Relaxed point defects in Hg3I2As4O12 (P-1)

Each is one defect in a periodic cell, named by the atoms that it adds and removes. Nearby atoms may have rearranged, and its site needn't be the most stable one. Unless it was free, the lattice is the bulk crystal's, which may come from another functional.

O in place of one As atom (As15Hg12I8O49, charge -1, atomic moments summing to 1.8 μB), loosely relaxed in r2SCAN+rVV10:
84
Lattice="-9.6548 -0.0018 -0.0114 -4.8263 8.4436 -0.0205 0.2717 -1.0552 -16.8606" pbc="T T T"
Hg -7.02 3.176 -16.868
Hg -9.373 -1.007 -16.833
Hg -11.793 3.17 -16.826
O -8.429 0.558 -15.631
O -1.395 1.631 -15.502
O -3.645 5.752 -15.467
O -1.65 -0.959 -15.39
O -3.86 0.565 -15.377
O -6.189 1.682 -15.403
O -4.114 3.213 -15.352
O -6.132 4.861 -15.386
O -11.21 7.375 -15.424
O -10.891 4.738 -15.282
O -8.53 5.844 -15.313
O -8.692 3.414 -15.235
As -7.126 0.357 -14.54
As -2.25 0.549 -14.522
As -4.623 4.659 -14.378
As -11.831 5.981 -14.396
As -4.712 1.823 -14.342
As -6.998 6.103 -14.341
As -9.43 4.638 -14.141
O -9.401 1.483 -13.776
O -12.53 7.392 -13.473
O -5.711 0.659 -13.354
O -3.186 1.642 -13.356
O -5.463 5.927 -13.377
O -5.29 3.267 -13.31
O -3.136 4.825 -13.33
O -10.371 5.97 -13.311
O -7.534 7.587 -13.344
O -0.659 0.622 -13.185
O -8.142 1.352 -13.165
O -7.889 5.02 -13.19
O -9.891 3.473 -12.928
Hg -9.122 7.583 -11.893
Hg -11.601 3.309 -11.771
Hg -6.823 3.28 -11.793
Hg -13.802 7.317 -11.729
I -10.929 7.401 -9.983
I -3.781 2.928 -9.944
I -6.027 7.187 -9.884
I -8.446 2.978 -9.788
I -8.041 -0.086 -6.979
I -3.225 -0.118 -7
I -5.606 4.144 -6.973
I -10.518 4.222 -7.042
Hg -5.044 -0.071 -5.133
Hg -0.217 -0.077 -5.11
Hg -7.449 4.176 -5.131
Hg -2.662 4.18 -5.137
O -6.575 -0.057 -3.602
O -1.757 -0.055 -3.59
O -8.674 1.557 -3.621
O -3.855 1.558 -3.607
O -11.092 2.564 -3.625
O -6.257 2.558 -3.595
O -8.992 4.179 -3.624
O -4.171 4.176 -3.576
O -11.083 5.788 -3.598
O -6.252 5.784 -3.561
O -13.498 6.767 -3.574
O -8.661 6.78 -3.579
As -7.188 1.37 -2.569
As -2.365 1.385 -2.57
As -4.77 2.746 -2.553
As -9.596 2.75 -2.587
As -9.591 5.591 -2.567
As -11.999 6.974 -2.561
As -4.763 5.59 -2.519
As -7.167 6.981 -2.545
O -7.765 -0.049 -1.576
O -2.941 -0.04 -1.56
O -10.514 1.548 -1.57
O -8.094 2.593 -1.561
O -10.174 4.173 -1.593
O -5.687 1.538 -1.529
O -3.273 2.578 -1.536
O -5.361 4.169 -1.549
O -12.897 5.748 -1.511
O -8.089 5.768 -1.51
O -10.498 6.8 -1.527
O -5.666 6.824 -1.498
Hg -9.619 8.394 -0.028

O in place of one As atom (As15Hg12I8O49, charge -3), loosely relaxed in r2SCAN+rVV10:
84
Lattice="-9.6548 -0.0018 -0.0114 -4.8263 8.4436 -0.0205 0.2717 -1.0552 -16.8606" pbc="T T T"
Hg -9.326 7.383 -16.802
Hg 0.248 -1.017 -16.74
Hg -2.215 3.198 -16.748
Hg -7.597 3.132 -16.648
O -8.412 0.624 -15.774
O -1.395 1.684 -15.509
O -3.65 5.715 -15.512
O -11.266 7.376 -15.473
O -1.664 -0.89 -15.381
O -3.829 0.625 -15.365
O -6.197 1.674 -15.441
O -4.17 3.237 -15.368
O -6.178 4.925 -15.386
O -8.561 5.956 -15.25
O -10.88 4.71 -15.219
O -8.63 3.375 -14.835
As -7.195 0.39 -14.595
As -2.204 0.628 -14.446
As -4.751 1.839 -14.353
As -4.678 4.672 -14.39
As -11.85 5.99 -14.416
As -7.025 6.181 -14.343
As -9.42 4.666 -14.035
O -9.467 1.613 -13.678
O -12.617 7.398 -13.556
O -5.735 0.661 -13.373
O -3.225 1.727 -13.353
O -5.469 5.981 -13.397
O -2.737 -0.787 -13.307
O -5.369 3.291 -13.336
O -3.177 4.837 -13.348
O -10.421 6.071 -13.334
O -0.799 0.621 -13.157
O -8.179 1.302 -13.189
O -7.888 5.191 -13.095
O -9.814 3.773 -12.561
Hg -7.153 3.242 -11.993
Hg -9.197 7.629 -11.944
Hg -13.931 7.426 -11.848
Hg -11.629 3.325 -11.739
I -3.894 2.774 -10.038
I -10.923 7.288 -9.981
I -5.955 7.205 -9.843
I -8.328 2.676 -9.693
I -10.525 4.042 -7.122
I -7.966 -0.252 -6.954
I -3.188 -0.154 -7.029
I -5.575 4.091 -6.999
Hg -4.982 -0.081 -5.123
Hg -0.141 -0.12 -5.091
Hg -7.371 4.161 -5.116
Hg -2.606 4.162 -5.148
O -11.043 2.533 -3.664
O -8.973 4.164 -3.683
O -6.536 -0.072 -3.618
O -1.719 -0.079 -3.625
O -8.615 1.545 -3.648
O -3.807 1.547 -3.63
O -6.2 2.532 -3.615
O -4.117 4.162 -3.603
O -11.044 5.781 -3.625
O -6.197 5.77 -3.589
O -13.451 6.743 -3.571
O -8.61 6.756 -3.623
As -7.135 1.358 -2.57
As -2.316 1.36 -2.589
As -9.553 2.734 -2.62
As -4.72 2.74 -2.557
As -9.55 5.578 -2.599
As -11.953 6.965 -2.561
As -7.122 6.955 -2.559
As -4.723 5.559 -2.513
O -7.73 -0.056 -1.591
O -2.905 -0.063 -1.592
O -10.454 1.516 -1.611
O -5.626 1.506 -1.553
O -8.04 2.617 -1.612
O -3.212 2.561 -1.564
O -5.319 4.145 -1.568
O -10.141 4.155 -1.632
O -8.044 5.721 -1.568
O -10.44 6.797 -1.557
O -12.844 5.726 -1.52
O -5.622 6.813 -1.525

O in place of one As atom (As15Hg12I8O49, charge -2, atomic moments summing to 0.9 μB), loosely relaxed in r2SCAN+rVV10:
84
Lattice="-9.6548 -0.0018 -0.0114 -4.8263 8.4436 -0.0205 0.2717 -1.0552 -16.8606" pbc="T T T"
Hg -9.339 7.353 -16.866
Hg -9.386 -1.04 -16.818
Hg -2.15 3.167 -16.792
Hg -7.309 3.186 -16.748
O -8.458 0.504 -15.618
O -1.405 1.65 -15.456
O -3.623 5.719 -15.471
O -1.624 -0.93 -15.358
O -6.199 1.627 -15.414
O -4.138 3.189 -15.36
O -6.124 4.898 -15.403
O -11.203 7.345 -15.409
O -3.849 0.553 -15.348
O -10.871 4.713 -15.317
O -8.524 5.933 -15.287
O -8.683 3.288 -15.109
As -7.151 0.324 -14.543
As -2.238 0.56 -14.469
As -4.633 4.644 -14.395
As -11.805 5.941 -14.396
As -4.739 1.799 -14.346
As -6.998 6.123 -14.343
As -9.363 4.568 -14.223
O -9.436 1.544 -13.676
O -12.512 7.346 -13.453
O -5.451 5.919 -13.377
O -5.733 0.643 -13.335
O -3.219 1.648 -13.332
O -5.326 3.257 -13.333
O -3.133 4.78 -13.348
O -10.355 5.887 -13.324
O -7.519 7.589 -13.3
O -7.869 5.029 -13.189
O -0.717 0.62 -13.136
O -8.168 1.301 -13.126
O -9.861 3.497 -12.856
Hg -9.185 7.528 -11.951
Hg -6.923 3.26 -11.865
Hg -11.621 3.291 -11.776
Hg -13.854 7.317 -11.77
I -3.811 2.933 -9.963
I -10.923 7.326 -9.99
I -6.002 7.218 -9.867
I -8.413 2.876 -9.759
I -10.517 4.185 -7.061
I -8.016 -0.144 -6.988
I -3.221 -0.082 -7.015
I -5.597 4.177 -6.986
Hg -0.18 -0.068 -5.101
Hg -5.018 -0.036 -5.126
Hg -7.412 4.199 -5.122
Hg -2.643 4.198 -5.135
O -8.985 4.195 -3.653
O -6.569 -0.038 -3.617
O -1.745 -0.027 -3.615
O -8.659 1.578 -3.627
O -3.842 1.593 -3.606
O -11.079 2.586 -3.638
O -6.244 2.572 -3.604
O -4.16 4.195 -3.588
O -11.074 5.809 -3.619
O -6.232 5.816 -3.581
O -13.488 6.779 -3.578
O -8.648 6.799 -3.62
As -7.17 1.386 -2.571
As -2.348 1.408 -2.576
As -9.585 2.772 -2.595
As -9.577 5.611 -2.595
As -11.99 6.992 -2.569
As -7.157 7.009 -2.569
As -4.769 2.781 -2.544
As -4.756 5.598 -2.514
O -7.756 -0.031 -1.585
O -2.936 -0.017 -1.581
O -10.497 1.567 -1.579
O -8.077 2.619 -1.58
O -10.163 4.198 -1.611
O -5.374 4.192 -1.552
O -8.074 5.791 -1.562
O -10.479 6.825 -1.557
O -5.666 1.546 -1.539
O -3.259 2.603 -1.545
O -12.883 5.762 -1.52
O -5.654 6.855 -1.521

I in place of one O atom (As16Hg12I9O47, charge +1), loosely relaxed in r2SCAN+rVV10:
84
Lattice="-9.6548 -0.0018 -0.0114 -4.8263 8.4436 -0.0205 0.2717 -1.0552 -16.8606" pbc="T T T"
O -8.505 0.62 -15.513
O -1.232 1.597 -15.469
O -4.075 3.206 -15.531
O -10.911 4.781 -15.451
O -6.155 4.809 -15.452
O -3.686 5.8 -15.497
O -6.404 7.411 -15.454
O -3.679 0.541 -15.399
O -8.812 3.243 -15.38
O -8.549 5.88 -15.413
O -11.235 7.405 -15.347
O -6.043 1.488 -15.244
As -4.642 4.632 -14.473
As -7.15 0.328 -14.423
As -2.129 0.367 -14.41
As -9.427 1.833 -14.424
As -4.465 1.855 -14.442
As -9.419 4.665 -14.355
As -11.856 5.939 -14.425
As -7.052 6.054 -14.373
O -2.949 1.728 -13.481
O -0.64 0.6 -13.394
O -7.938 1.567 -13.374
O -10.02 3.212 -13.353
O -5.177 3.211 -13.43
O -3.143 4.759 -13.435
O -5.517 5.808 -13.403
O -12.618 7.36 -13.45
O -7.557 7.473 -13.366
O -7.936 4.849 -13.344
O -10.414 5.8 -13.343
I -5.325 0.304 -12.2
Hg -11.6 3.297 -11.854
Hg -4.533 7.367 -11.938
Hg -6.399 2.855 -11.544
Hg -8.479 6.423 -10.219
I -8.429 3.43 -9.952
I -3.711 3.333 -9.893
I -6.026 7.588 -9.8
I -11.074 6.554 -9.56
I -8.081 -0.071 -7.019
I -3.315 0.13 -7.005
I -5.629 4.402 -6.983
I -10.407 3.636 -6.911
Hg -7.495 4.214 -5.157
Hg -5.118 0.016 -5.132
Hg -0.265 0.068 -5.143
Hg -2.674 4.186 -5.145
O -6.628 0.018 -3.59
O -1.794 0.037 -3.609
O -8.715 1.631 -3.571
O -3.891 1.638 -3.593
O -11.125 2.642 -3.584
O -6.307 2.619 -3.589
O -9.023 4.239 -3.605
O -4.219 4.244 -3.614
O -11.141 5.843 -3.625
O -6.315 5.857 -3.629
O -13.554 6.86 -3.625
O -8.729 6.864 -3.633
As -2.395 1.454 -2.563
As -9.63 2.831 -2.559
As -4.812 2.826 -2.568
As -9.639 5.67 -2.599
As -4.824 5.665 -2.596
As -12.066 7.037 -2.594
As -7.231 7.053 -2.609
As -7.222 1.437 -2.548
O -7.806 0.017 -1.557
O -2.974 0.03 -1.58
O -5.415 4.248 -1.588
O -10.205 4.257 -1.578
O -12.981 5.837 -1.56
O -8.148 5.865 -1.56
O -10.564 6.863 -1.558
O -5.738 6.865 -1.562
O -10.552 1.632 -1.525
O -5.72 1.62 -1.511
O -8.124 2.66 -1.511
O -3.316 2.656 -1.525
Hg -4.825 0.003 -0.082
Hg -0.051 0.005 -0.086
Hg -12.038 4.263 -0.099
Hg -7.254 4.266 -0.061

I in place of one O atom (As16Hg12I9O47, charge +2, atomic moments summing to 0.7 μB), loosely relaxed in r2SCAN+rVV10:
84
Lattice="-9.6548 -0.0018 -0.0114 -4.8263 8.4436 -0.0205 0.2717 -1.0552 -16.8606" pbc="T T T"
O -4.052 3.224 -15.599
O -3.673 0.526 -15.472
O -8.546 0.56 -15.491
O -6.158 4.772 -15.462
O -3.696 5.808 -15.468
O -6.409 7.368 -15.45
O -1.281 1.578 -15.415
O -8.831 3.178 -15.363
O -10.925 4.728 -15.44
O -8.562 5.817 -15.427
O -11.232 7.366 -15.328
O -6.041 1.41 -15.193
As -4.445 1.872 -14.574
As -4.649 4.617 -14.477
As -7.187 0.263 -14.42
As -2.164 0.306 -14.41
As -9.453 1.782 -14.394
As -9.427 4.611 -14.351
As -11.853 5.897 -14.413
As -7.074 6.001 -14.382
O -5.18 3.143 -13.487
O -0.693 0.563 -13.359
O -7.942 1.495 -13.354
O -3.1 1.601 -13.442
O -3.157 4.714 -13.432
O -7.942 4.792 -13.352
O -5.538 5.761 -13.393
O -12.572 7.321 -13.393
O -7.6 7.415 -13.384
O -10.027 3.159 -13.328
O -10.418 5.74 -13.333
Hg -11.624 3.241 -11.871
Hg -4.572 7.331 -11.944
I -5.296 0.159 -11.811
Hg -6.235 2.771 -11.46
Hg -8.22 6.178 -10.083
I -8.421 3.334 -10.032
I -3.702 3.473 -9.895
I -5.933 7.659 -9.716
I -10.887 6.584 -9.468
I -8.062 0.175 -7.006
I -3.299 0.306 -7.024
I -10.508 4.063 -7.018
I -5.651 4.418 -7.012
Hg -5.104 0.08 -5.145
Hg -0.261 0.073 -5.147
Hg -7.448 4.244 -5.13
Hg -2.702 4.257 -5.145
O -9.032 4.264 -3.65
O -8.732 6.896 -3.661
O -6.627 0.045 -3.597
O -1.795 0.059 -3.626
O -8.711 1.652 -3.585
O -3.899 1.667 -3.594
O -6.306 2.644 -3.585
O -11.13 2.666 -3.627
O -4.227 4.266 -3.614
O -11.149 5.875 -3.644
O -6.315 5.882 -3.634
O -13.563 6.884 -3.635
As -7.221 1.46 -2.55
As -2.397 1.481 -2.585
As -9.634 2.855 -2.598
As -4.817 2.851 -2.558
As -9.643 5.7 -2.637
As -4.826 5.687 -2.594
As -12.074 7.067 -2.607
As -7.237 7.084 -2.627
O -7.81 0.043 -1.561
O -2.973 0.057 -1.596
O -10.557 1.668 -1.552
O -10.199 4.282 -1.616
O -5.419 4.274 -1.584
O -12.983 5.868 -1.568
O -8.159 5.893 -1.589
O -10.57 6.878 -1.575
O -5.751 6.884 -1.569
O -5.725 1.646 -1.504
O -8.136 2.687 -1.525
O -3.31 2.684 -1.534
Hg -0.07 0.002 -0.12
Hg -11.986 4.263 -0.146
Hg -7.304 4.293 -0.096
Hg -9.655 8.412 -0.128

I in place of one Hg atom (As16Hg11I9O48, charge +1), relaxed in r2SCAN+rVV10:
84
Lattice="-9.6548 -0.0018 -0.0114 -4.8263 8.4436 -0.0205 0.2717 -1.0552 -16.8606" pbc="T T T"
O -8.489 0.546 -15.416
O -3.68 0.549 -15.39
O -6.087 1.581 -15.384
O -1.267 1.58 -15.409
O -8.828 3.17 -15.38
O -10.925 4.757 -15.427
O -6.088 4.756 -15.391
O -8.49 5.794 -15.43
O -3.681 5.791 -15.402
O -11.251 7.384 -15.386
O -6.421 7.399 -15.38
O -4.02 3.17 -15.335
As -6.993 0.356 -14.373
As -2.178 0.381 -14.352
As -9.417 1.74 -14.403
As -9.421 4.605 -14.411
As -11.836 5.963 -14.376
As -6.993 5.986 -14.384
As -4.583 1.751 -14.336
As -4.585 4.592 -14.343
O -0.665 0.55 -13.358
O -10 3.174 -13.355
O -7.936 4.796 -13.353
O -10.321 5.8 -13.381
O -12.435 7.396 -13.353
O -5.515 0.557 -13.326
O -7.931 1.555 -13.34
O -3.09 1.569 -13.318
O -5.196 3.172 -13.285
O -3.096 4.783 -13.326
O -5.517 5.789 -13.335
O -7.605 7.395 -13.347
Hg -6.897 3.181 -11.93
Hg -13.962 7.386 -11.811
Hg -9.129 7.425 -11.803
I -11.13 3.186 -11.41
I -6.131 7.358 -9.935
I -10.968 7.519 -9.947
I -8.493 3.385 -9.762
I -3.499 3.187 -9.575
I -6.119 4.013 -7.317
I -8.111 0.021 -7.003
I -3.25 -0.006 -6.966
I -10.533 4.562 -6.977
Hg -5.106 -0.046 -5.123
Hg -0.272 -0.01 -5.118
Hg -7.492 4.169 -5.087
Hg -2.603 4.211 -5.045
O -6.621 -0.025 -3.572
O -1.786 -0.021 -3.568
O -8.718 1.593 -3.567
O -3.881 1.581 -3.574
O -11.121 2.59 -3.571
O -6.301 2.584 -3.591
O -9.032 4.204 -3.569
O -4.217 4.191 -3.625
O -11.118 5.815 -3.564
O -6.306 5.805 -3.605
O -13.534 6.807 -3.599
O -8.718 6.813 -3.571
As -4.803 2.774 -2.561
As -4.806 5.621 -2.573
As -7.22 7.004 -2.559
As -7.225 1.399 -2.545
As -2.391 1.397 -2.534
As -9.631 2.785 -2.53
As -9.631 5.628 -2.528
As -12.048 7.006 -2.549
O -5.385 4.202 -1.581
O -7.808 -0.017 -1.542
O -2.969 -0.018 -1.536
O -10.547 1.578 -1.502
O -5.721 1.583 -1.518
O -8.124 2.612 -1.503
O -3.307 2.616 -1.515
O -10.216 4.206 -1.539
O -12.965 5.789 -1.533
O -8.123 5.8 -1.507
O -10.549 6.836 -1.501
O -5.717 6.821 -1.535
Hg -4.831 0.012 -0.018
Hg -7.219 4.213 -0.03
Hg -2.448 4.214 -0.022
Hg -4.838 8.419 -0.034

I in place of one Hg atom (As16Hg11I9O48, charge -1), loosely relaxed in r2SCAN+rVV10:
84
Lattice="-9.6548 -0.0018 -0.0114 -4.8263 8.4436 -0.0205 0.2717 -1.0552 -16.8606" pbc="T T T"
Hg -11.764 3.167 -16.855
Hg -6.941 3.169 -16.856
Hg -4.539 -1.052 -16.831
Hg -9.37 -1.031 -16.837
O -6.037 4.788 -15.452
O -3.621 0.533 -15.437
O -8.456 0.55 -15.409
O -6.033 1.531 -15.448
O -1.204 1.55 -15.425
O -8.77 3.16 -15.426
O -3.974 3.159 -15.449
O -10.861 4.768 -15.444
O -8.458 5.77 -15.402
O -3.624 5.788 -15.45
O -11.223 7.368 -15.396
O -6.398 7.395 -15.383
As -6.955 0.354 -14.387
As -2.129 0.389 -14.351
As -9.383 1.778 -14.363
As -4.533 1.75 -14.4
As -9.386 4.542 -14.367
As -4.529 4.576 -14.407
As -11.79 5.938 -14.379
As -6.957 5.969 -14.39
O -5.459 0.548 -13.37
O -0.619 0.537 -13.354
O -7.858 1.559 -13.36
O -3.062 1.574 -13.372
O -9.961 3.162 -13.373
O -5.177 3.169 -13.439
O -3.062 4.76 -13.374
O -10.282 5.786 -13.38
O -5.46 5.78 -13.381
O -12.389 7.388 -13.361
O -7.862 4.771 -13.348
O -7.559 7.391 -13.345
Hg -6.826 3.211 -11.89
Hg -13.942 7.363 -11.844
Hg -9.128 7.395 -11.844
I -1.852 2.792 -10.365
I -4.644 2.784 -10.023
I -10.928 7.24 -9.952
I -8.564 2.823 -9.863
I -6.051 7.082 -9.927
I -8.077 -0.027 -6.977
I -3.257 0.115 -7
I -5.75 4.362 -6.946
I -10.501 4.511 -6.923
Hg -5.081 0.012 -5.131
Hg -0.265 0.004 -5.112
Hg -7.542 4.288 -5.107
Hg -2.69 4.28 -5.103
O -6.612 0.017 -3.58
O -1.79 0.026 -3.573
O -8.714 1.635 -3.577
O -3.882 1.637 -3.577
O -11.123 2.641 -3.577
O -6.299 2.634 -3.581
O -9.034 4.248 -3.561
O -4.212 4.246 -3.584
O -11.12 5.856 -3.557
O -6.295 5.866 -3.565
O -13.533 6.85 -3.587
O -8.71 6.853 -3.575
As -7.216 1.446 -2.549
As -2.392 1.452 -2.539
As -9.632 2.822 -2.537
As -4.809 2.822 -2.545
As -9.628 5.671 -2.525
As -4.802 5.672 -2.534
As -12.045 7.051 -2.544
As -7.217 7.055 -2.541
O -7.807 0.03 -1.551
O -5.394 4.248 -1.556
O -2.978 0.035 -1.544
O -10.544 1.615 -1.513
O -5.714 1.614 -1.517
O -8.128 2.65 -1.512
O -3.304 2.661 -1.515
O -10.214 4.246 -1.539
O -12.956 5.84 -1.518
O -8.125 5.851 -1.502
O -10.54 6.887 -1.502
O -5.71 6.89 -1.509

I in place of one As atom (As15Hg12I9O48, charge +2), loosely relaxed in r2SCAN+rVV10:
84
Lattice="-9.6548 -0.0018 -0.0114 -4.8263 8.4436 -0.0205 0.2717 -1.0552 -16.8606" pbc="T T T"
O -8.47 0.56 -15.402
O -5.993 1.611 -15.387
O -1.226 1.582 -15.356
O -10.829 4.737 -15.408
O -6.021 4.766 -15.378
O -13.256 5.806 -15.39
O -8.424 5.804 -15.405
O -11.153 7.372 -15.404
O -3.619 0.541 -15.334
O -8.746 3.158 -15.321
O -3.906 3.189 -15.346
O -6.327 7.393 -15.347
As -9.315 4.613 -14.354
As -11.758 5.875 -14.377
As -2.103 0.339 -14.307
I -6.937 0.372 -14.331
As -9.44 1.813 -14.322
As -4.413 1.807 -14.314
As -4.535 4.601 -14.345
As -6.932 5.982 -14.341
O -10.268 5.814 -13.354
O -5.4 0.557 -13.263
O -0.584 0.555 -13.295
O -7.865 1.608 -13.266
O -2.984 1.573 -13.263
O -9.974 3.209 -13.303
O -5.126 3.167 -13.324
O -7.845 4.79 -13.31
O -3.025 4.76 -13.311
O -5.428 5.79 -13.3
O -12.397 7.364 -13.328
O -7.542 7.387 -13.32
Hg -11.465 3.23 -11.638
Hg -13.982 7.294 -11.557
Hg -6.512 3.352 -11.539
Hg -9.02 7.234 -11.544
I -11.315 7.301 -10.089
I -8.667 3.401 -9.985
I -6.488 7.425 -9.95
I -3.86 3.318 -9.941
I -8.287 0.061 -7.11
I -3.496 0.124 -7.097
I -10.578 4.251 -7.04
I -5.756 4.307 -7.015
Hg -7.571 4.177 -5.169
Hg -2.747 4.187 -5.164
Hg -5.206 -0.011 -5.146
Hg -0.31 -0.015 -5.144
O -6.65 -0.026 -3.556
O -1.791 -0.022 -3.588
O -8.729 1.583 -3.551
O -3.902 1.57 -3.564
O -11.137 2.601 -3.574
O -6.317 2.58 -3.553
O -9.042 4.2 -3.585
O -4.215 4.181 -3.574
O -11.164 5.801 -3.587
O -6.323 5.784 -3.599
O -13.571 6.811 -3.586
O -8.742 6.823 -3.609
As -2.397 1.408 -2.559
As -9.665 5.632 -2.584
As -4.827 5.604 -2.57
As -12.08 6.997 -2.56
As -7.236 6.995 -2.607
As -7.24 1.4 -2.523
As -9.64 2.785 -2.547
As -4.82 2.76 -2.542
O -2.945 -0.025 -1.558
O -10.212 4.213 -1.551
O -7.822 -0.023 -1.521
O -10.564 1.591 -1.501
O -5.734 1.567 -1.479
O -8.146 2.612 -1.481
O -3.323 2.584 -1.492
O -5.392 4.19 -1.544
O -12.995 5.802 -1.514
O -8.171 5.833 -1.536
O -10.575 6.822 -1.521
O -5.76 6.789 -1.529
Hg -12.047 4.199 -0.115
Hg -7.246 4.308 -0.117
Hg -9.543 8.406 -0.132
Hg -4.881 8.37 -0.128

I in place of one As atom (As15Hg12I9O48, charge -2), loosely relaxed in r2SCAN+rVV10:
84
Lattice="-9.6548 -0.0018 -0.0114 -4.8263 8.4436 -0.0205 0.2717 -1.0552 -16.8606" pbc="T T T"
Hg -6.37 3.342 -16.815
Hg -2.399 3.261 -16.842
Hg -4.681 7.316 -16.791
Hg -9.348 7.393 -16.705
I -8.783 2.381 -16.235
O -1.443 1.684 -15.817
O -8.379 0.674 -15.643
O -1.727 -0.93 -15.446
O -13.29 5.841 -15.397
O -3.754 0.708 -15.325
O -4.197 3.318 -15.303
O -6.136 4.952 -15.261
O -6.387 -0.937 -15.229
O -8.571 5.875 -15.158
O -10.865 4.753 -15.101
O -6.141 1.663 -15.045
O -8.573 3.311 -14.652
As -2.06 0.676 -14.484
As -11.825 6.083 -14.268
As -4.569 1.874 -14.184
As -4.642 4.764 -14.221
As -7.037 6.223 -14.241
As -6.912 0.423 -13.987
As -9.475 4.716 -13.859
O -10.248 0.788 -13.682
O -2.978 1.869 -13.388
O -2.734 -0.764 -13.3
O -3.132 4.895 -13.261
O -5.486 6.052 -13.294
O -12.544 7.442 -13.304
O -5.195 3.341 -13.167
O -5.323 0.608 -13.097
O -10.401 6.077 -13.14
O -7.891 5.126 -13.02
O -7.796 1.421 -12.887
O -9.885 3.574 -12.612
Hg -9.393 0.239 -11.785
Hg -6.926 3.263 -11.792
Hg -11.646 3.428 -11.581
Hg -8.878 7.529 -11.626
I -3.891 2.821 -9.896
I -5.944 7.378 -9.928
I -10.752 7.214 -9.805
I -8.359 2.825 -9.616
I -10.558 3.965 -7.14
I -7.995 -0.355 -7
I -3.172 -0.222 -7.03
I -5.629 4.205 -7.047
Hg -0.325 -0.203 -5.254
Hg -7.521 4.094 -5.256
Hg -5.108 -0.192 -5.243
Hg -2.704 4.076 -5.245
O -8.713 1.439 -3.75
O -9.101 4.06 -3.805
O -3.924 1.404 -3.688
O -1.52 2.372 -3.748
O -6.315 2.471 -3.651
O -4.203 4.063 -3.676
O -11.173 5.733 -3.717
O -6.31 5.659 -3.666
O -8.73 6.659 -3.723
O -1.817 -0.208 -3.645
O -6.625 -0.132 -3.641
O -3.901 6.701 -3.633
As -9.682 2.625 -2.77
As -9.681 5.486 -2.702
As -4.813 5.497 -2.659
As -2.424 1.219 -2.63
As -7.259 1.282 -2.626
As -4.805 2.602 -2.65
As -7.266 6.833 -2.628
As -12.044 6.911 -2.617
O -10.331 4.049 -1.815
O -0.889 1.406 -1.662
O -8.213 2.515 -1.689
O -5.324 4.065 -1.658
O -8.19 5.611 -1.661
O -5.754 1.454 -1.572
O -3.317 2.444 -1.635
O -3.317 5.682 -1.58
O -10.551 6.7 -1.612
O -5.757 6.65 -1.571
O -12.683 8.315 -1.641
O -7.861 8.259 -1.645

I in place of one As atom (As15Hg12I9O48, charge +1, atomic moments summing to 0.9 μB), loosely relaxed in r2SCAN+rVV10:
84
Lattice="-9.6548 -0.0018 -0.0114 -4.8263 8.4436 -0.0205 0.2717 -1.0552 -16.8606" pbc="T T T"
O -8.556 0.606 -15.437
O -1.272 1.599 -15.377
O -5.976 1.663 -15.402
O -3.937 3.205 -15.354
O -10.874 4.701 -15.401
O -6.064 4.775 -15.402
O -8.471 5.805 -15.402
O -3.645 5.806 -15.391
O -11.183 7.266 -15.428
O -6.39 7.399 -15.366
O -3.65 0.55 -15.337
O -8.788 3.177 -15.328
As -9.365 4.606 -14.351
As -4.572 4.612 -14.367
As -11.793 5.866 -14.375
As -6.974 5.986 -14.361
I -6.958 0.378 -14.316
As -2.136 0.359 -14.327
As -9.472 1.811 -14.342
As -4.449 1.824 -14.315
O -0.631 0.55 -13.321
O -2.987 1.607 -13.293
O -7.966 1.651 -13.256
O -10.02 3.207 -13.305
O -5.159 3.205 -13.327
O -3.071 4.732 -13.331
O -7.879 4.797 -13.324
O -10.304 5.788 -13.345
O -5.475 5.802 -13.334
O -12.44 7.269 -13.261
O -7.575 7.399 -13.323
O -5.354 0.646 -13.209
Hg -11.485 3.238 -11.676
Hg -13.987 7.277 -11.675
Hg -6.57 3.307 -11.63
Hg -8.995 7.332 -11.623
I -11.063 7.304 -9.973
I -8.578 3.299 -9.917
I -3.778 3.268 -9.906
I -6.279 7.378 -9.899
I -8.153 -0.001 -7.052
I -3.342 0.068 -7.02
I -5.689 4.25 -6.993
I -10.52 4.253 -7.015
Hg -5.159 -0.017 -5.152
Hg -7.548 4.186 -5.163
Hg -2.72 4.193 -5.16
Hg -0.294 -0.022 -5.146
O -6.635 -0.021 -3.569
O -1.791 -0.02 -3.581
O -8.726 1.586 -3.563
O -3.9 1.58 -3.565
O -11.137 2.598 -3.578
O -6.314 2.588 -3.562
O -9.038 4.201 -3.587
O -4.209 4.192 -3.577
O -11.152 5.806 -3.59
O -6.317 5.798 -3.59
O -13.562 6.815 -3.589
O -8.733 6.821 -3.6
As -2.398 1.407 -2.552
As -9.64 2.784 -2.551
As -9.656 5.63 -2.575
As -4.82 5.615 -2.563
As -12.068 7.003 -2.563
As -7.234 7.001 -2.586
As -7.234 1.402 -2.534
As -4.819 2.773 -2.543
O -2.964 -0.019 -1.551
O -10.215 4.21 -1.558
O -7.818 -0.018 -1.535
O -10.561 1.588 -1.507
O -5.732 1.575 -1.489
O -8.143 2.612 -1.495
O -3.32 2.596 -1.498
O -5.393 4.201 -1.548
O -12.984 5.806 -1.519
O -8.159 5.823 -1.528
O -10.567 6.825 -1.525
O -5.746 6.811 -1.524
Hg -12.058 4.21 -0.092
Hg -7.25 4.278 -0.084
Hg -9.581 8.42 -0.092
Hg -4.87 8.401 -0.085
